Relaxed structures from a DFT study of La on C's site in SiC (P63mc); 4H polytype, hexagonal (h) C site, La relaxed off the site

They can include metastable forms, forms that only their symmetry keeps from distorting, and reference structures, such as a clean host or a free molecule. Many lattices were held, and may come from another functional.

A supercell with the defect (35 C, 1 La and 36 Si atoms, charge -1), relaxed in r2SCAN:
72
Lattice="9.228 0 0 4.614 7.9917 0 0 0 10.0714" pbc="T T T"
Si 9.261 1.797 1.551
C 3.072 0.008 1.879
C 1.605 2.704 1.892
C 4.609 2.661 1.872
C 7.64 2.679 1.868
C 6.15 5.328 1.878
C 9.231 5.322 1.879
C 12.298 5.327 1.871
C 4.6 7.942 1.867
C 10.751 7.984 1.868
Si 3.089 1.78 2.538
Si 6.118 1.767 2.49
Si 4.605 4.436 2.495
Si 7.687 4.447 2.504
Si 10.775 4.45 2.537
Si 6.156 7.1 2.503
Si 9.216 7.098 2.507
Si 12.278 7.081 2.491
La 8.741 1.494 4.088
C 4.577 4.419 4.348
C 6.133 1.731 4.383
C 3.133 1.779 4.422
C 7.73 4.463 4.371
C 10.795 4.488 4.42
C 6.188 7.134 4.368
C 9.214 7.097 4.391
C 12.254 7.109 4.385
Si 3.079 0.013 5.027
Si 9.24 5.325 5.028
Si 10.725 7.969 5.04
Si 4.635 2.703 5.073
Si 1.689 2.751 5.135
Si 3.117 5.326 5.072
Si 6.078 5.29 5.095
Si 6.989 3.096 5.352
Si 4.637 7.17 5.353
C 9.224 5.335 6.902
C 7.693 7.985 6.902
C 10.751 7.984 6.908
C 9.225 0.029 6.99
C 7.713 2.648 6.989
C 1.575 2.686 6.995
C 4.582 2.653 6.966
C 6.181 5.345 6.993
C 12.277 5.305 6.964
Si 1.559 0.896 7.539
Si 7.67 0.878 7.543
Si 9.245 3.567 7.539
Si 4.599 0.889 7.555
Si 3.083 3.557 7.607
Si 6.127 3.565 7.564
Si 4.612 6.188 7.562
Si 7.697 6.22 7.564
Si 10.759 6.203 7.554
C 1.583 0.87 9.403
C 4.615 0.887 9.443
C 7.65 0.866 9.402
C 9.235 3.601 9.403
C 4.613 6.205 9.449
C 10.765 6.218 9.443
C 3.098 3.565 9.468
C 6.143 3.557 9.451
C 7.698 6.222 9.456
Si 9.229 0.019 10.009
Si 1.537 2.664 10.022
Si 7.707 2.656 10.01
Si 10.757 7.987 10.049
Si 3.084 0.002 10.061
Si 4.62 2.667 10.067
Si 3.081 5.332 10.067
Si 6.149 5.327 10.063
Si 9.232 5.335 10.061

A supercell with the defect (127 C, 1 La and 128 Si atoms, charge -1), relaxed in r2SCAN:
256
Lattice="12.304 0 0 6.152 10.6556 0 0 0 20.1428" pbc="T T T"
Si 6.151 0.003 -0.002
Si 10.764 7.991 0
Si 13.844 7.989 -0.002
Si 12.339 1.796 1.55
C 3.076 0.006 1.874
C 6.147 0.003 1.888
C 1.609 2.705 1.878
C 4.622 2.667 1.881
C 7.679 2.67 1.871
C 10.714 2.68 1.863
C 3.082 5.333 1.881
C 6.147 5.325 1.858
C 9.224 5.327 1.877
C 12.309 5.325 1.874
C 4.614 7.98 1.871
C 7.687 7.989 1.876
C 10.764 7.991 1.888
C 13.842 7.987 1.888
C 6.139 10.603 1.864
C 15.364 10.646 1.862
Si 3.098 1.781 2.528
Si 6.152 1.782 2.528
Si 9.191 1.765 2.489
Si 4.617 4.442 2.515
Si 7.679 4.447 2.506
Si 10.767 4.45 2.499
Si 13.856 4.456 2.528
Si 6.152 7.091 2.506
Si 9.225 7.102 2.529
Si 12.304 7.101 2.521
Si 15.385 7.101 2.528
Si 16.89 9.741 2.489
Si 7.699 9.764 2.5
Si 10.764 9.769 2.521
Si 13.831 9.762 2.515
La 11.815 1.497 4.086
C 9.192 1.734 4.386
C 3.14 1.777 4.42
C 6.169 1.787 4.423
C 4.614 4.441 4.414
C 7.655 4.46 4.384
C 10.806 4.469 4.378
C 13.874 4.493 4.42
C 6.151 7.065 4.383
C 9.224 7.102 4.419
C 12.305 7.104 4.415
C 15.396 7.114 4.423
C 7.735 9.789 4.377
C 10.767 9.77 4.415
C 13.828 9.76 4.41
C 16.863 9.757 4.387
Si 3.088 0.015 5.045
Si 6.147 0.01 5.04
Si 4.643 2.671 5.048
Si 3.096 5.349 5.048
Si 6.143 5.323 5.034
Si 12.322 5.331 5.045
Si 10.758 7.987 5.038
Si 13.847 7.983 5.04
Si 7.692 2.709 5.082
Si 1.694 2.751 5.143
Si 9.195 5.316 5.068
Si 4.654 7.972 5.082
Si 7.662 7.971 5.068
Si 15.339 10.633 5.059
Si 10.055 3.092 5.371
Si 6.167 9.828 5.371
C 3.073 0.001 6.933
C 4.615 2.669 6.941
C 3.081 5.327 6.941
C 6.152 5.328 6.938
C 12.303 5.326 6.933
C 10.772 7.995 6.929
C 13.837 7.99 6.93
C 12.3 10.653 6.93
C 15.375 10.653 6.939
C 12.308 0.031 7.011
C 1.585 2.691 7.012
C 7.646 2.651 6.976
C 10.794 2.653 7.01
C 9.226 5.368 6.969
C 7.723 7.971 6.968
C 16.884 7.961 6.976
Si 1.549 0.904 7.578
Si 4.614 0.892 7.562
Si 7.671 0.887 7.575
Si 10.761 0.885 7.586
Si 3.1 3.566 7.596
Si 6.137 3.551 7.584
Si 9.193 3.573 7.556
Si 12.324 3.553 7.578
Si 4.606 6.204 7.583
Si 7.695 6.218 7.588
Si 10.762 6.226 7.57
Si 13.845 6.214 7.562
Si 6.152 8.84 7.556
Si 9.235 8.872 7.57
Si 12.301 8.878 7.553
Si 15.37 8.864 7.576
C 1.541 0.887 9.468
C 4.613 0.89 9.457
C 7.687 0.884 9.465
C 10.759 0.884 9.47
C 3.089 3.559 9.484
C 6.146 3.555 9.474
C 9.214 3.557 9.47
C 12.305 3.554 9.468
C 4.614 6.208 9.474
C 7.681 6.21 9.476
C 10.767 6.215 9.463
C 13.843 6.213 9.457
C 6.15 8.864 9.469
C 9.228 8.88 9.463
C 12.302 8.878 9.451
C 15.376 8.879 9.466
Si 3.078 0 10.081
Si 1.543 2.666 10.082
Si 4.617 2.665 10.091
Si 7.688 2.667 10.083
Si 10.758 2.669 10.076
Si 3.079 5.33 10.091
Si 6.149 5.326 10.095
Si 9.224 5.326 10.083
Si 12.305 5.329 10.081
Si 4.616 7.988 10.083
Si 7.687 7.989 10.083
Si 10.766 7.991 10.077
Si 13.84 7.991 10.076
Si 6.152 10.645 10.075
Si 12.302 10.654 10.076
Si 15.376 10.653 10.085
C 0.001 -0.001 11.963
C 3.079 0.001 11.966
C 6.151 0 11.961
C 9.227 0 11.968
C 1.54 2.665 11.967
C 4.617 2.662 11.973
C 7.688 2.663 11.97
C 10.766 2.665 11.964
C 6.152 5.328 11.977
C 9.229 5.331 11.97
C 12.306 5.33 11.966
C 15.38 5.331 11.973
C 7.693 7.991 11.97
C 10.767 7.993 11.962
C 13.841 7.992 11.961
C 16.916 7.991 11.97
Si 3.078 1.777 12.593
Si 6.154 1.775 12.595
Si 9.229 1.778 12.591
Si 12.305 1.777 12.588
Si 4.615 4.441 12.598
Si 7.693 4.441 12.596
Si 10.767 4.442 12.59
Si 13.843 4.442 12.593
Si 6.154 7.106 12.596
Si 9.231 7.106 12.594
Si 12.305 7.107 12.589
Si 15.38 7.107 12.595
Si 7.692 9.768 12.59
Si 10.769 9.768 12.589
Si 13.841 9.767 12.589
Si 16.92 9.768 12.591
C 3.081 1.778 14.481
C 6.156 1.776 14.484
C 9.231 1.778 14.479
C 12.308 1.779 14.478
C 4.617 4.442 14.487
C 7.694 4.442 14.486
C 10.77 4.444 14.479
C 13.845 4.444 14.481
C 6.156 7.107 14.486
C 9.233 7.108 14.484
C 12.307 7.111 14.477
C 15.381 7.108 14.484
C 7.695 9.77 14.479
C 10.773 9.768 14.477
C 13.841 9.768 14.477
C 16.921 9.77 14.479
Si 0.003 0.001 15.097
Si 6.154 -0.001 15.104
Si 9.225 -0.001 15.093
Si 1.542 2.667 15.098
Si 4.617 2.664 15.103
Si 7.692 2.664 15.103
Si 10.768 2.667 15.097
Si 3.077 5.332 15.103
Si 6.155 5.33 15.106
Si 9.232 5.331 15.103
Si 12.306 5.336 15.095
Si 4.615 7.994 15.103
Si 7.694 7.994 15.103
Si 10.77 7.994 15.105
Si 13.842 7.995 15.104
Si 9.236 10.654 15.095
C 0.003 -0.001 16.977
C 1.545 2.668 16.977
C 4.619 2.663 16.983
C 7.69 2.664 16.984
C 10.767 2.668 16.977
C 3.078 5.333 16.984
C 6.154 5.329 16.989
C 9.231 5.332 16.985
C 12.306 5.342 16.97
C 4.614 7.993 16.984
C 7.695 7.992 16.985
C 10.77 7.994 16.99
C 13.841 7.994 16.989
C 9.241 10.651 16.97
C 12.305 10.654 16.988
C 15.372 10.651 16.968
Si 1.554 0.883 17.591
Si 4.617 0.888 17.617
Si 7.689 0.887 17.614
Si 10.755 0.882 17.589
Si 3.085 3.557 17.611
Si 6.153 3.551 17.617
Si 9.225 3.555 17.611
Si 12.308 3.568 17.591
Si 4.614 6.217 17.617
Si 7.692 6.217 17.619
Si 10.768 6.218 17.618
Si 13.843 6.218 17.617
Si 6.153 8.876 17.611
Si 9.231 8.881 17.618
Si 12.305 8.88 17.625
Si 15.379 8.879 17.614
C 1.58 0.87 19.456
C 4.62 0.889 19.509
C 7.682 0.887 19.506
C 10.726 0.865 19.454
C 3.093 3.561 19.491
C 6.153 3.55 19.504
C 9.223 3.553 19.492
C 12.31 3.597 19.456
C 4.613 6.217 19.505
C 7.691 6.216 19.509
C 10.765 6.219 19.512
C 13.846 6.22 19.509
C 6.151 8.875 19.491
C 9.23 8.877 19.511
C 12.303 8.879 19.519
C 15.376 8.873 19.506
Si 3.086 -0.001 20.123
Si 12.303 0.028 20.075
Si 10.79 2.65 20.075
Si 4.616 2.668 20.134
Si 7.692 2.667 20.125
Si 13.84 2.663 20.078
Si 3.08 5.327 20.134
Si 6.151 5.327 20.125
Si 9.228 5.324 20.131
Si 12.308 5.337 20.123
Si 4.618 7.992 20.125
Si 7.687 7.994 20.131
Si 15.368 10.649 20.111

A supercell with the defect (35 C, 1 La and 36 Si atoms, charge -1), relaxed in HSE06 with r2SCAN's correction to the forces for the k-mesh:
72
Lattice="9.2062 0 0 4.6031 7.9728 0 0 0 10.0483" pbc="T T T"
Si 4.609 2.66 0.001
Si 3.073 5.319 0.001
Si 9.245 1.796 1.545
C 3.068 0.01 1.88
C 1.603 2.698 1.892
C 4.601 2.656 1.874
C 7.626 2.672 1.87
C 6.139 5.317 1.879
C 9.212 5.311 1.881
C 12.272 5.315 1.873
C 4.591 7.927 1.869
C 10.728 7.965 1.87
Si 3.086 1.78 2.538
Si 6.109 1.766 2.491
Si 4.6 4.429 2.495
Si 7.675 4.44 2.503
Si 10.755 4.443 2.537
Si 6.146 7.088 2.502
Si 9.199 7.085 2.508
Si 12.254 7.067 2.491
La 8.719 1.49 4.076
C 4.58 4.419 4.344
C 6.131 1.736 4.379
C 3.134 1.784 4.417
C 7.722 4.457 4.366
C 10.779 4.483 4.415
C 6.181 7.127 4.363
C 9.201 7.088 4.387
C 12.237 7.101 4.381
Si 3.077 0.019 5.021
Si 9.224 5.317 5.021
Si 10.705 7.955 5.034
Si 1.684 2.745 5.128
Si 4.627 2.701 5.065
Si 3.114 5.316 5.064
Si 6.077 5.287 5.083
Si 6.979 3.094 5.348
Si 4.632 7.157 5.35
C 9.207 5.324 6.892
C 7.679 7.968 6.892
C 10.728 7.967 6.898
C 9.207 0.03 6.982
C 4.577 2.648 6.954
C 7.698 2.644 6.982
C 1.575 2.682 6.985
C 6.171 5.334 6.978
C 12.253 5.296 6.952
Si 1.556 0.893 7.528
Si 4.589 0.886 7.543
Si 7.652 0.875 7.533
Si 9.224 3.558 7.528
Si 10.735 6.188 7.543
Si 3.079 3.548 7.593
Si 6.113 3.557 7.556
Si 4.604 6.171 7.555
Si 7.68 6.205 7.552
C 1.575 0.866 9.39
C 4.601 0.882 9.427
C 7.629 0.861 9.389
C 6.124 3.547 9.436
C 9.21 3.588 9.39
C 4.599 6.185 9.435
C 7.677 6.204 9.44
C 10.737 6.199 9.427
C 3.09 3.555 9.45
Si 3.077 0.002 10.044
Si 9.206 0.015 9.989
Si 1.539 2.661 10.001
Si 7.685 2.652 9.99
Si 6.136 5.315 10.047
Si 9.211 5.322 10.044
Si 10.731 7.967 10.033

A supercell with the defect (35 C, 1 La and 36 Si atoms, charge -1), relaxed in PBEsol with r2SCAN's correction to the forces for the k-mesh:
72
Lattice="9.2371 0 0 4.6185 7.9995 0 0 0 10.0796" pbc="T T T"
Si 4.623 2.668 0.005
Si 3.082 5.336 0.004
Si 6.156 5.333 0.002
Si 9.279 1.803 1.549
C 3.079 0.01 1.886
C 1.61 2.708 1.894
C 4.618 2.665 1.882
C 7.654 2.68 1.872
C 6.161 5.336 1.887
C 9.244 5.329 1.887
C 12.314 5.333 1.88
C 4.607 7.955 1.871
C 10.763 7.991 1.877
Si 3.097 1.785 2.545
Si 6.133 1.77 2.5
Si 4.617 4.444 2.503
Si 7.702 4.453 2.51
Si 10.79 4.459 2.544
Si 6.167 7.114 2.508
Si 9.23 7.109 2.516
Si 12.296 7.094 2.5
La 8.737 1.49 4.075
C 6.152 1.745 4.395
C 3.139 1.789 4.429
C 4.601 4.437 4.363
C 7.748 4.473 4.38
C 10.812 4.495 4.427
C 9.232 7.112 4.401
C 12.279 7.125 4.397
C 6.203 7.151 4.377
Si 3.088 0.02 5.038
Si 9.256 5.336 5.038
Si 4.637 2.707 5.078
Si 1.683 2.751 5.142
Si 3.119 5.331 5.078
Si 6.108 5.312 5.09
Si 10.743 7.984 5.052
Si 7.014 3.098 5.364
Si 4.648 7.193 5.365
C 9.237 5.341 6.914
C 7.704 7.995 6.914
C 10.764 7.993 6.922
C 9.237 0.027 7.01
C 1.578 2.689 7.006
C 4.596 2.658 6.972
C 7.72 2.654 7.01
C 12.297 5.316 6.97
C 6.189 5.351 6.992
Si 1.56 0.896 7.552
Si 4.605 0.889 7.567
Si 7.678 0.877 7.557
Si 3.09 3.561 7.612
Si 6.133 3.57 7.585
Si 9.254 3.569 7.553
Si 4.619 6.191 7.582
Si 7.706 6.225 7.574
Si 10.771 6.209 7.566
C 1.577 0.87 9.422
C 7.656 0.864 9.422
C 9.241 3.596 9.423
C 4.616 0.886 9.457
C 3.103 3.568 9.477
C 6.141 3.561 9.468
C 4.615 6.201 9.465
C 7.701 6.224 9.469
C 10.773 6.219 9.457
Si 9.237 0.006 10.018
Si 1.551 2.674 10.028
Si 7.704 2.664 10.02
Si 3.086 0.002 10.077
Si 9.24 5.34 10.077
Si 10.767 7.994 10.067
